Relaxed structures from a DFT study of Zr on Mo's site beside an adatom of H in free-standing monolayer 2H-MoS2

They can include metastable forms and reference structures, such as a clean host or a free molecule. Learned potentials proposed many of the starting structures, and made any amorphous part.

A slab (HMo35S72Zr, charge +1, net moment 2 μB), relaxed in HSE06:
109
Lattice="18.902 0 0 -9.451 16.3696 0 0 0 19" pbc="T T F"
S 3.15 1.817 7.344
S 6.31 1.82 7.324
S 9.447 1.819 7.327
S 12.584 1.821 7.334
S 15.74 1.824 7.348
S 0.001 1.964 7.296
S 4.733 4.55 7.324
S 7.875 4.547 7.326
S 11.018 4.547 7.327
S -1.594 4.612 7.311
S 1.59 4.615 7.308
S 14.16 4.553 7.326
S -3.159 7.291 7.321
S -0.001 7.3 7.32
S 3.155 7.292 7.321
S 6.301 7.272 7.326
S 9.446 7.269 7.326
S 12.595 7.274 7.324
S -4.718 9.994 7.321
S -1.572 10.007 7.321
S 1.574 10.007 7.324
S 4.716 9.991 7.327
S 7.869 9.989 7.336
S 11.027 9.988 7.33
S -6.277 12.695 7.33
S -3.134 12.718 7.323
S 0.002 12.728 7.325
S 3.138 12.722 7.333
S 6.276 12.69 7.338
S 9.452 12.704 7.342
S -7.741 15.394 7.287
S -4.66 15.435 7.317
S 4.656 15.443 7.33
S -1.56 15.454 7.326
S 1.559 15.457 7.332
S 7.755 15.403 7.369
Zr 0.059 0.001 8.857
Mo 6.327 -0.001 8.876
Mo 9.447 0.001 8.88
Mo 12.568 -0.001 8.89
Mo 4.734 2.729 8.873
Mo 7.876 2.728 8.876
Mo 11.014 2.73 8.88
Mo 14.159 2.74 8.881
Mo -1.594 2.831 8.87
Mo 1.594 2.836 8.869
Mo -0.003 5.488 8.87
Mo 3.161 5.481 8.872
Mo 6.301 5.457 8.875
Mo 9.446 5.455 8.876
Mo 12.592 5.461 8.875
Mo 15.735 5.481 8.872
Mo -1.578 8.196 8.872
Mo 1.576 8.195 8.873
Mo 4.724 8.181 8.876
Mo 7.874 8.173 8.879
Mo 11.022 8.174 8.876
Mo 14.173 8.185 8.873
Mo -6.285 10.887 8.877
Mo -3.144 10.905 8.874
Mo 0 10.912 8.875
Mo 3.143 10.903 8.88
Mo 6.279 10.882 8.887
Mo 9.452 10.89 8.884
Mo 7.849 13.545 8.901
Mo -4.698 13.623 8.876
Mo -1.566 13.634 8.877
Mo 1.564 13.636 8.882
Mo 4.702 13.626 8.888
Mo 11.05 13.587 8.881
Mo -6.204 16.325 8.875
Mo 6.171 16.353 8.893
S 3.147 1.82 10.399
S 6.307 1.821 10.426
S 9.443 1.821 10.43
S 12.581 1.831 10.433
S 15.742 1.844 10.412
S 0.002 1.961 10.438
S 4.73 4.549 10.421
S 7.873 4.547 10.424
S -1.591 4.611 10.43
S 1.588 4.612 10.431
S 11.018 4.551 10.426
S 14.162 4.561 10.425
S -3.157 7.291 10.424
S -0.002 7.297 10.423
S 3.152 7.288 10.426
S 6.299 7.268 10.427
S 9.449 7.267 10.427
S 12.597 7.274 10.425
S -4.716 9.992 10.428
S -1.573 10.004 10.426
S 1.569 10.002 10.428
S 4.708 9.982 10.435
S 7.871 9.98 10.431
S 11.034 9.982 10.427
S -6.272 12.694 10.425
S -3.134 12.716 10.428
S -0.003 12.724 10.43
S 3.13 12.716 10.434
S 6.262 12.675 10.445
S 9.471 12.691 10.434
S -4.662 15.436 10.434
S 7.768 15.396 10.398
S -1.564 15.454 10.429
S 1.549 15.454 10.435
S -7.746 15.399 10.461
S 4.645 15.438 10.455
H 7.502 15.273 11.713

A slab (HMo35S72Zr, charge +1, net moment 2 μB), relaxed in HSE06:
109
Lattice="18.902 0 0 -9.451 16.3696 0 0 0 19" pbc="T T F"
S 3.159 1.813 7.742
S 6.312 1.821 7.718
S 9.454 1.818 7.707
S 12.594 1.818 7.705
S 15.755 1.814 7.726
S 0.006 1.938 7.691
S 7.882 4.546 7.706
S 11.027 4.546 7.704
S 14.171 4.548 7.704
S -1.588 4.603 7.692
S 1.593 4.606 7.694
S 4.739 4.551 7.707
S -3.156 7.291 7.701
S -0.001 7.298 7.701
S 3.156 7.291 7.701
S 6.306 7.275 7.703
S 9.454 7.27 7.705
S 12.6 7.273 7.705
S -4.721 9.999 7.711
S -1.579 10.011 7.708
S 1.57 10.009 7.703
S 4.718 9.997 7.703
S 7.876 9.993 7.713
S 11.03 9.993 7.719
S -6.295 12.708 7.742
S -3.153 12.73 7.728
S -0.007 12.73 7.71
S 3.136 12.722 7.707
S 6.283 12.701 7.717
S 9.457 12.714 7.743
S -7.747 15.396 7.736
S -4.679 15.448 7.734
S 4.673 15.437 7.704
S 7.769 15.403 7.685
S -1.566 15.456 7.716
S 1.562 15.455 7.708
Mo 6.331 0.004 9.275
Mo 9.453 0.001 9.261
Mo 12.579 -0.001 9.258
Mo 4.738 2.739 9.267
Mo 7.887 2.73 9.26
Mo 11.026 2.728 9.255
Mo 14.17 2.727 9.254
Mo -1.59 2.821 9.254
Mo 1.596 2.827 9.257
Mo -3.16 5.478 9.251
Mo 0.002 5.485 9.251
Mo 3.166 5.479 9.253
Mo 6.308 5.461 9.254
Mo 9.454 5.454 9.254
Mo 12.601 5.456 9.253
Mo -1.578 8.195 9.254
Mo 1.576 8.196 9.252
Mo 4.728 8.186 9.253
Mo 7.878 8.174 9.256
Mo 11.027 8.173 9.259
Mo 14.176 8.182 9.256
Mo -3.148 10.907 9.266
Mo -0.003 10.913 9.258
Mo 3.143 10.906 9.256
Mo 6.285 10.889 9.261
Mo 9.449 10.889 9.274
Mo 12.615 10.884 9.274
Mo -4.715 13.631 9.289
Mo -1.569 13.638 9.268
Mo 1.566 13.635 9.259
Mo 4.702 13.624 9.261
Mo 7.856 13.588 9.275
Mo 11.033 13.573 9.314
Mo 6.219 16.331 9.263
Zr 9.454 16.333 9.251
Mo -6.199 16.362 9.303
S 6.32 1.834 10.816
S 9.459 1.822 10.809
S 12.595 1.822 10.806
S 15.754 1.821 10.786
S 3.159 1.851 10.809
S 0.007 1.958 10.825
S 11.028 4.547 10.803
S 14.172 4.55 10.801
S -1.588 4.607 10.81
S 1.59 4.613 10.813
S 4.739 4.565 10.808
S 7.883 4.552 10.805
S -3.154 7.286 10.805
S 0 7.296 10.803
S 3.155 7.292 10.803
S 6.303 7.275 10.804
S 9.452 7.265 10.806
S 12.601 7.267 10.806
S -4.713 9.982 10.818
S -1.572 10.002 10.811
S 1.572 10.004 10.807
S 4.714 9.992 10.809
S 7.865 9.979 10.811
S 11.029 9.975 10.817
S -6.272 12.666 10.841
S -3.134 12.718 10.824
S 0.001 12.725 10.814
S 3.134 12.718 10.81
S 6.271 12.693 10.814
S 9.427 12.683 10.834
S 4.669 15.439 10.816
S -4.642 15.45 10.847
S -1.55 15.458 10.819
S 1.565 15.456 10.81
S 7.759 15.397 10.851
S -7.637 15.318 11.013
H -8.772 16.062 11.315

A slab (HMo35S72Zr, charge +1), relaxed in HSE06:
109
Lattice="18.902 0 0 -9.451 16.3696 0 0 0 19" pbc="T T F"
S 3.154 1.815 7.343
S 6.31 1.821 7.325
S 9.447 1.82 7.328
S 12.584 1.821 7.336
S 15.736 1.823 7.347
S 0.002 1.965 7.298
S 7.875 4.547 7.326
S 11.018 4.547 7.327
S -1.594 4.614 7.314
S 1.592 4.618 7.31
S 4.733 4.552 7.324
S 14.161 4.555 7.325
S -3.158 7.293 7.32
S 0 7.302 7.319
S 3.156 7.293 7.321
S 6.302 7.272 7.326
S 9.447 7.269 7.326
S 12.595 7.274 7.324
S -4.717 9.993 7.321
S -1.571 10.007 7.322
S 1.574 10.008 7.325
S 4.716 9.992 7.328
S 7.869 9.988 7.336
S 11.027 9.988 7.33
S -6.273 12.693 7.33
S -3.132 12.718 7.324
S 0.002 12.728 7.326
S 3.138 12.722 7.335
S 6.274 12.687 7.339
S 9.452 12.703 7.342
S -7.736 15.392 7.287
S -4.656 15.435 7.318
S 4.653 15.443 7.333
S -1.558 15.455 7.326
S 1.558 15.457 7.333
S 7.752 15.399 7.375
Zr -9.391 16.365 8.849
Mo 6.33 -0.001 8.877
Mo 9.447 0.002 8.881
Mo 12.565 0 8.892
Mo 4.733 2.73 8.873
Mo 7.877 2.729 8.877
Mo 11.014 2.731 8.881
Mo 14.16 2.741 8.881
Mo -1.593 2.827 8.868
Mo 1.592 2.834 8.867
Mo -0.001 5.493 8.87
Mo 3.164 5.483 8.872
Mo 6.301 5.457 8.875
Mo 9.447 5.455 8.876
Mo 12.593 5.46 8.875
Mo 15.733 5.483 8.872
Mo -1.578 8.196 8.872
Mo 1.576 8.196 8.874
Mo 4.725 8.182 8.877
Mo 7.874 8.172 8.879
Mo 11.023 8.173 8.876
Mo 14.173 8.185 8.873
Mo -6.283 10.886 8.877
Mo -3.143 10.904 8.875
Mo 0 10.913 8.876
Mo 3.143 10.903 8.881
Mo 6.279 10.881 8.888
Mo 9.453 10.89 8.885
Mo 7.846 13.542 8.902
Mo -4.697 13.622 8.876
Mo -1.566 13.634 8.878
Mo 1.565 13.636 8.883
Mo 4.701 13.625 8.89
Mo 11.053 13.585 8.88
Mo -6.2 16.327 8.874
Mo 6.169 16.356 8.894
S 3.149 1.817 10.398
S 6.306 1.822 10.425
S 9.443 1.822 10.43
S 12.581 1.832 10.433
S 15.739 1.842 10.412
S 0.002 1.958 10.429
S 7.874 4.548 10.425
S -1.591 4.611 10.426
S 1.589 4.613 10.428
S 4.73 4.551 10.422
S 11.018 4.552 10.426
S 14.163 4.563 10.426
S -3.157 7.292 10.424
S -0.002 7.299 10.424
S 3.152 7.289 10.427
S 6.3 7.268 10.427
S 9.449 7.267 10.428
S 12.598 7.274 10.425
S -4.715 9.992 10.429
S -1.573 10.004 10.426
S 1.569 10.003 10.429
S 4.708 9.982 10.436
S 7.872 9.979 10.432
S 11.035 9.982 10.427
S -6.27 12.693 10.425
S -3.133 12.716 10.428
S -0.003 12.724 10.432
S 3.13 12.716 10.435
S 6.261 12.673 10.447
S 9.472 12.691 10.433
S -4.66 15.436 10.433
S 7.766 15.394 10.395
S -1.563 15.454 10.43
S 1.547 15.455 10.437
S -7.747 15.398 10.455
S 4.644 15.439 10.455
H 7.511 15.277 11.713

A slab (HMo35S72Zr, net moment 1 μB), relaxed in HSE06:
109
Lattice="18.902 0 0 -9.451 16.3696 0 0 0 19" pbc="T T F"
S 3.144 1.815 7.349
S 6.306 1.82 7.328
S 9.45 1.819 7.332
S 12.589 1.818 7.342
S 15.732 1.827 7.35
S 0.008 1.956 7.293
S 7.875 4.546 7.331
S 11.021 4.546 7.333
S -1.593 4.586 7.33
S 1.585 4.615 7.318
S 4.729 4.551 7.328
S 14.166 4.553 7.335
S -3.155 7.288 7.325
S -0.003 7.297 7.325
S 3.153 7.292 7.327
S 6.3 7.273 7.332
S 9.448 7.27 7.333
S 12.598 7.273 7.331
S -4.717 9.993 7.325
S -1.571 10.005 7.326
S 1.574 10.008 7.328
S 4.716 9.995 7.333
S 7.869 9.993 7.342
S 11.026 9.991 7.335
S -6.275 12.696 7.33
S -3.133 12.718 7.325
S 0.003 12.728 7.328
S 3.141 12.726 7.337
S 6.274 12.695 7.341
S 9.449 12.711 7.349
S -7.753 15.398 7.293
S -4.662 15.435 7.318
S 7.765 15.396 7.342
S -1.558 15.454 7.327
S 1.564 15.456 7.333
S 4.681 15.455 7.341
Zr 0.017 0.008 8.856
Mo 15.66 0.013 8.902
Mo 4.729 2.73 8.875
Mo 7.875 2.727 8.879
Mo 11.016 2.731 8.884
Mo 14.161 2.738 8.889
Mo -1.604 2.779 8.882
Mo 1.58 2.83 8.873
Mo -3.162 5.483 8.879
Mo -0.002 5.491 8.876
Mo 3.161 5.482 8.876
Mo 6.3 5.456 8.879
Mo 9.448 5.454 8.881
Mo 12.593 5.459 8.881
Mo -4.725 8.185 8.878
Mo -1.578 8.195 8.876
Mo 1.573 8.196 8.878
Mo 4.724 8.184 8.881
Mo 7.873 8.175 8.884
Mo 11.024 8.176 8.881
Mo -6.284 10.889 8.879
Mo -3.143 10.905 8.876
Mo 0 10.913 8.878
Mo 3.142 10.907 8.884
Mo 6.28 10.887 8.892
Mo 9.452 10.894 8.889
Mo -7.846 13.59 8.882
Mo -4.697 13.622 8.876
Mo -1.566 13.634 8.878
Mo 1.566 13.637 8.884
Mo 4.704 13.629 8.89
Mo 7.841 13.555 8.901
Mo -6.209 16.323 8.873
Mo -3.123 16.366 8.876
Mo -0.001 16.368 8.881
Mo 3.118 16.364 8.892
S 3.142 1.814 10.398
S 6.302 1.819 10.425
S 9.444 1.819 10.43
S 12.583 1.825 10.435
S 15.735 1.848 10.432
S 0.009 1.951 10.449
S 4.727 4.548 10.425
S 7.873 4.545 10.427
S 11.019 4.549 10.43
S -1.59 4.59 10.427
S 1.585 4.611 10.432
S 14.167 4.562 10.43
S -3.153 7.29 10.43
S -0.004 7.296 10.428
S 3.15 7.289 10.429
S 6.298 7.269 10.43
S 9.45 7.268 10.43
S 12.6 7.274 10.428
S -4.714 9.993 10.43
S -1.573 10.005 10.428
S 1.569 10.004 10.431
S 4.708 9.987 10.438
S 7.872 9.984 10.435
S 11.035 9.987 10.43
S -6.27 12.697 10.427
S -3.134 12.718 10.428
S -0.002 12.725 10.431
S 3.133 12.721 10.435
S 6.261 12.683 10.448
S 9.468 12.702 10.432
S -7.756 15.401 10.449
S -4.665 15.436 10.432
S 4.663 15.449 10.448
S 7.772 15.4 10.421
S -1.563 15.453 10.429
S 1.552 15.453 10.438
H 7.43 15.201 11.707

A slab (HMo35S72Zr, net moment 1 μB), relaxed in HSE06:
109
Lattice="18.902 0 0 -9.451 16.3696 0 0 0 19" pbc="T T F"
S 3.167 1.819 7.746
S 6.31 1.818 7.728
S 9.453 1.818 7.717
S 12.6 1.818 7.714
S 15.764 1.811 7.737
S -0.001 1.933 7.691
S 7.881 4.546 7.716
S 11.029 4.546 7.715
S 14.176 4.548 7.714
S -1.581 4.605 7.707
S 1.593 4.579 7.719
S 4.734 4.55 7.721
S -3.153 7.291 7.714
S 0.002 7.295 7.713
S 3.153 7.287 7.711
S 6.303 7.274 7.715
S 9.454 7.271 7.716
S 12.603 7.274 7.717
S -4.72 10.002 7.723
S -1.579 10.012 7.718
S 1.568 10.007 7.713
S 4.716 9.995 7.711
S 7.877 9.994 7.722
S 11.031 9.995 7.728
S -6.293 12.712 7.748
S -3.157 12.735 7.735
S -0.009 12.731 7.718
S 3.134 12.72 7.713
S 6.282 12.7 7.719
S 9.459 12.717 7.747
S -7.759 15.392 7.718
S 4.672 15.436 7.707
S 7.776 15.404 7.692
S -4.704 15.463 7.748
S -1.571 15.456 7.722
S 1.56 15.454 7.714
Mo 3.208 0.022 9.313
Mo 6.329 0.001 9.282
Mo 9.451 -0.001 9.267
Mo 4.742 2.738 9.279
Mo 7.886 2.732 9.268
Mo 11.028 2.727 9.263
Mo 14.176 2.728 9.262
Mo -1.576 2.82 9.264
Mo 1.611 2.774 9.275
Mo -3.158 5.478 9.263
Mo 0.004 5.486 9.264
Mo 3.162 5.482 9.265
Mo 6.309 5.459 9.264
Mo 9.455 5.454 9.263
Mo 12.604 5.455 9.263
Mo -4.725 8.185 9.267
Mo -1.575 8.196 9.265
Mo 1.577 8.195 9.263
Mo 4.724 8.185 9.262
Mo 7.877 8.176 9.264
Mo 11.028 8.174 9.268
Mo -6.288 10.888 9.282
Mo -3.148 10.911 9.275
Mo -0.003 10.915 9.266
Mo 3.142 10.906 9.263
Mo 6.284 10.89 9.266
Mo 9.451 10.893 9.28
Mo -4.718 13.637 9.295
Mo -1.573 13.64 9.275
Mo 1.565 13.635 9.265
Mo 4.702 13.623 9.264
Mo 7.854 13.587 9.276
Mo 11.035 13.58 9.313
Zr -9.415 16.349 9.256
Mo 6.221 16.323 9.264
Mo 3.128 16.366 9.263
S 6.322 1.829 10.824
S 9.458 1.821 10.814
S 12.6 1.819 10.81
S 15.762 1.813 10.788
S 0.001 1.948 10.844
S 3.173 1.857 10.834
S 11.029 4.545 10.81
S 14.176 4.547 10.81
S -1.582 4.606 10.82
S 1.592 4.591 10.817
S 4.737 4.565 10.816
S 7.883 4.551 10.813
S -3.151 7.287 10.815
S 0.003 7.295 10.814
S 3.153 7.29 10.815
S 6.302 7.274 10.811
S 9.451 7.267 10.814
S 12.603 7.268 10.814
S -4.713 9.987 10.826
S -1.571 10.005 10.819
S 1.572 10.005 10.814
S 4.713 9.993 10.815
S 7.865 9.984 10.816
S 11.028 9.98 10.825
S -6.274 12.677 10.845
S -3.139 12.725 10.831
S 0 12.727 10.819
S 3.134 12.719 10.814
S 6.271 12.695 10.817
S 9.429 12.693 10.835
S 4.671 15.437 10.82
S 7.765 15.395 10.844
S -4.664 15.464 10.845
S -1.555 15.457 10.826
S 1.564 15.455 10.815
S -7.654 15.332 11.015
H -8.834 16.017 11.309

A slab (HMo35S72Zr, charge +2, net moment 1 μB), relaxed in HSE06:
109
Lattice="18.902 0 0 -9.451 16.3696 0 0 0 19" pbc="T T F"
S 3.157 1.817 7.334
S 6.311 1.823 7.318
S 9.448 1.821 7.318
S 12.582 1.822 7.329
S 15.733 1.825 7.342
S 0.003 1.973 7.289
S 7.876 4.546 7.318
S 11.016 4.546 7.319
S -1.596 4.613 7.31
S 1.592 4.617 7.305
S 4.734 4.555 7.316
S 14.159 4.556 7.318
S -3.158 7.291 7.314
S 0 7.302 7.315
S 3.155 7.292 7.317
S 6.3 7.271 7.318
S 9.446 7.267 7.319
S 12.595 7.271 7.314
S -4.716 9.989 7.315
S -1.57 10.006 7.315
S 1.573 10.008 7.319
S 4.716 9.989 7.325
S 7.87 9.984 7.329
S 11.024 9.983 7.319
S -6.252 12.679 7.308
S -3.129 12.718 7.316
S 0.003 12.728 7.319
S 3.135 12.722 7.331
S 6.254 12.676 7.325
S 9.452 12.713 7.343
S -7.735 15.381 7.286
S -4.654 15.438 7.305
S 4.652 15.447 7.327
S -1.557 15.455 7.316
S 1.556 15.458 7.325
S 7.756 15.389 7.389
Zr 0.068 0.029 8.844
Mo 9.446 0.003 8.873
Mo 12.562 0 8.886
Mo 4.732 2.734 8.866
Mo 7.879 2.729 8.869
Mo 11.012 2.731 8.874
Mo 14.158 2.743 8.876
Mo -1.598 2.827 8.865
Mo 1.595 2.835 8.864
Mo -0.001 5.491 8.866
Mo 3.165 5.481 8.867
Mo 6.303 5.457 8.869
Mo 9.446 5.454 8.869
Mo 12.59 5.46 8.869
Mo 15.731 5.482 8.868
Mo -1.578 8.196 8.868
Mo 1.576 8.196 8.87
Mo 4.726 8.179 8.873
Mo 7.871 8.17 8.873
Mo 11.026 8.172 8.869
Mo 14.171 8.182 8.867
Mo -3.142 10.903 8.868
Mo 0 10.913 8.871
Mo 3.141 10.902 8.878
Mo 6.283 10.88 8.885
Mo 9.454 10.889 8.876
Mo 12.613 10.883 8.868
Mo 7.801 13.521 8.895
Mo -7.797 13.567 8.867
Mo -4.699 13.623 8.867
Mo -1.564 13.636 8.87
Mo 1.562 13.638 8.878
Mo 4.702 13.626 8.887
Mo -6.192 16.335 8.864
Mo -3.121 16.368 8.868
Mo 6.161 16.365 8.894
S 3.155 1.816 10.395
S 6.308 1.824 10.417
S 9.443 1.823 10.425
S 12.578 1.833 10.428
S 15.733 1.849 10.413
S 0.005 1.964 10.433
S 7.875 4.546 10.42
S -1.593 4.611 10.423
S 1.591 4.613 10.426
S 4.733 4.552 10.419
S 11.016 4.551 10.421
S 14.159 4.565 10.422
S -3.158 7.291 10.42
S -0.002 7.299 10.42
S 3.152 7.287 10.423
S 6.3 7.265 10.425
S 9.45 7.264 10.421
S 12.597 7.271 10.421
S -4.715 9.988 10.42
S -1.573 10.004 10.422
S 1.568 10.003 10.427
S 4.708 9.978 10.432
S 7.877 9.975 10.428
S 11.032 9.978 10.422
S -6.252 12.682 10.427
S -3.132 12.718 10.42
S -0.004 12.726 10.427
S 3.125 12.716 10.431
S 9.472 12.702 10.414
S -7.743 15.386 10.438
S -4.658 15.439 10.427
S 7.762 15.392 10.384
S -1.563 15.455 10.424
S 1.544 15.457 10.432
S 6.242 12.663 10.455
S 4.637 15.444 10.453
H 7.564 15.283 11.714

A slab (HMo35S72Zr, charge -1), relaxed in r2SCAN+rVV10:
109
Lattice="19.0338 0 0 -9.5169 16.4837 0 0 0 19" pbc="T T F"
S 6.347 1.829 7.34
S 9.515 1.83 7.34
S 12.683 1.83 7.348
S 0 1.948 7.297
S -1.596 4.612 7.343
S 1.595 4.615 7.338
S 4.758 4.58 7.34
S 7.929 4.577 7.34
S 11.1 4.577 7.342
S 14.271 4.582 7.346
S -3.173 7.336 7.337
S 0 7.34 7.336
S 3.172 7.336 7.335
S 6.343 7.324 7.341
S 9.515 7.323 7.343
S 12.688 7.325 7.342
S -4.749 10.066 7.337
S -1.583 10.074 7.335
S 1.583 10.075 7.335
S 4.749 10.064 7.338
S 7.927 10.067 7.348
S 11.104 10.067 7.346
S -6.319 12.794 7.343
S -3.16 12.812 7.336
S 0 12.816 7.335
S 3.161 12.813 7.339
S 6.32 12.789 7.339
S -7.829 15.508 7.297
S 7.844 15.517 7.348
S -4.722 15.556 7.338
S -1.577 15.561 7.335
S 1.574 15.563 7.338
S 4.719 15.561 7.339
S 3.172 1.83 7.354
S 15.856 1.839 7.36
S 9.522 12.81 7.361
Zr 0.052 0.029 8.901
Mo 15.776 0.002 8.909
Mo 4.762 2.748 8.896
Mo 7.93 2.745 8.895
Mo 11.096 2.746 8.899
Mo -1.606 2.798 8.905
Mo 1.603 2.802 8.899
Mo 14.266 2.753 8.905
Mo -3.179 5.517 8.899
Mo 0.001 5.521 8.897
Mo 3.177 5.517 8.895
Mo 6.344 5.494 8.895
Mo 9.514 5.492 8.897
Mo 12.685 5.496 8.898
Mo -4.756 8.242 8.897
Mo 4.754 8.24 8.896
Mo 7.928 8.235 8.899
Mo 11.102 8.236 8.898
Mo -1.585 8.251 8.895
Mo 1.585 8.251 8.894
Mo -6.327 10.971 8.899
Mo -3.163 10.984 8.895
Mo 0.001 10.988 8.893
Mo 3.164 10.983 8.895
Mo 6.324 10.968 8.903
Mo 9.518 10.977 8.905
Mo -7.896 13.692 8.905
Mo -4.734 13.722 8.897
Mo -1.578 13.73 8.894
Mo 1.577 13.731 8.895
Mo 4.737 13.723 8.898
Mo 7.891 13.66 8.91
Mo -6.288 16.469 8.899
Mo -3.15 16.475 8.895
Mo -0.003 16.479 8.896
Mo 3.145 16.475 8.903
S 3.176 1.833 10.442
S 6.347 1.828 10.45
S 4.758 4.581 10.45
S 7.842 15.516 10.43
S 9.512 1.829 10.452
S 12.676 1.832 10.456
S 15.853 1.851 10.453
S 0.005 1.958 10.504
S -1.595 4.62 10.457
S 1.597 4.619 10.456
S 7.928 4.576 10.451
S 11.098 4.578 10.453
S 14.27 4.589 10.454
S -3.172 7.339 10.455
S 0 7.343 10.454
S 3.17 7.336 10.454
S 6.34 7.321 10.452
S 9.515 7.321 10.453
S 12.689 7.325 10.453
S -4.746 10.066 10.456
S -1.581 10.075 10.453
S 1.581 10.074 10.453
S 4.742 10.059 10.457
S 7.925 10.06 10.457
S 11.11 10.062 10.455
S -6.312 12.791 10.457
S -3.157 12.811 10.454
S -0.001 12.814 10.453
S 3.156 12.81 10.454
S 6.306 12.779 10.466
S 9.53 12.802 10.454
S -7.818 15.508 10.504
S -4.717 15.556 10.456
S -1.577 15.559 10.454
S 1.567 15.559 10.456
S 4.704 15.554 10.465
H 7.448 15.289 11.703

A slab (HMo35S72Zr, charge -1), relaxed in r2SCAN+rVV10:
109
Lattice="19.0338 0 0 -9.5169 16.4837 0 0 0 19" pbc="T T F"
S 9.519 1.829 7.746
S 12.69 1.828 7.744
S 0.007 1.937 7.706
S -1.591 4.609 7.743
S 1.599 4.608 7.75
S 7.934 4.577 7.746
S 11.106 4.577 7.743
S 14.278 4.58 7.744
S -3.171 7.337 7.741
S 0 7.339 7.742
S 3.173 7.336 7.743
S 6.346 7.325 7.746
S 9.52 7.324 7.746
S 12.692 7.325 7.746
S -4.752 10.07 7.749
S -1.587 10.079 7.745
S 1.581 10.076 7.742
S 4.75 10.067 7.743
S -0.005 12.818 7.745
S 3.161 12.813 7.742
S 6.325 12.794 7.75
S -7.827 15.508 7.748
S 7.842 15.509 7.706
S -1.58 15.563 7.749
S 1.577 15.561 7.741
S 4.73 15.557 7.743
S 3.178 1.829 7.778
S 6.35 1.83 7.756
S 15.866 1.828 7.757
S 4.763 4.579 7.752
S 7.932 10.069 7.752
S 11.107 10.07 7.756
S -6.334 12.802 7.769
S -3.174 12.821 7.758
S 9.521 12.817 7.778
S -4.737 15.567 7.768
Mo 3.228 0.007 9.342
Zr 19.03 0.002 9.294
Mo 7.938 2.747 9.304
Mo 11.105 2.745 9.299
Mo 14.275 2.747 9.3
Mo -1.599 2.792 9.303
Mo 1.61 2.794 9.313
Mo 4.77 2.753 9.316
Mo -3.175 5.514 9.299
Mo 0.001 5.518 9.302
Mo 3.18 5.517 9.305
Mo 6.35 5.496 9.302
Mo 9.521 5.492 9.3
Mo 12.692 5.493 9.299
Mo -4.754 8.241 9.302
Mo 4.756 8.243 9.301
Mo 7.932 8.236 9.302
Mo 11.106 8.235 9.304
Mo -1.586 8.251 9.301
Mo 1.585 8.251 9.3
Mo -6.329 10.968 9.315
Mo -3.167 10.986 9.308
Mo -0.002 10.99 9.301
Mo 3.164 10.985 9.3
Mo 6.329 10.971 9.304
Mo 9.518 10.976 9.316
Mo -4.747 13.729 9.324
Mo -1.581 13.733 9.308
Mo 1.578 13.731 9.3
Mo 4.738 13.723 9.302
Mo 7.903 13.692 9.313
Mo 11.123 13.685 9.342
Mo -3.147 16.48 9.315
Mo 0.003 16.479 9.302
Mo 3.154 16.475 9.299
Mo 6.299 16.471 9.303
S 15.86 1.832 10.848
S 6.362 1.836 10.867
S 9.524 1.83 10.857
S 12.689 1.829 10.853
S 3.186 1.859 10.874
S 0.002 1.952 10.905
S -1.595 4.613 10.859
S 1.597 4.619 10.863
S 4.766 4.592 10.861
S 7.937 4.58 10.857
S 11.107 4.576 10.854
S 14.277 4.58 10.853
S -3.17 7.334 10.859
S 0 7.341 10.859
S 3.173 7.34 10.86
S 6.345 7.325 10.857
S 9.519 7.32 10.857
S 12.694 7.32 10.857
S -4.744 10.059 10.867
S -1.582 10.074 10.861
S 1.582 10.075 10.858
S 4.746 10.066 10.86
S 7.923 10.06 10.861
S 11.107 10.056 10.867
S -6.315 12.773 10.885
S -3.159 12.812 10.87
S 0.001 12.816 10.861
S 3.159 12.812 10.859
S 6.315 12.791 10.863
S 9.499 12.795 10.875
S 7.827 15.505 10.905
S -4.701 15.565 10.885
S -1.566 15.563 10.867
S 1.58 15.561 10.859
S 4.724 15.558 10.859
S -7.735 15.455 11.033
H -8.939 16.163 11.294
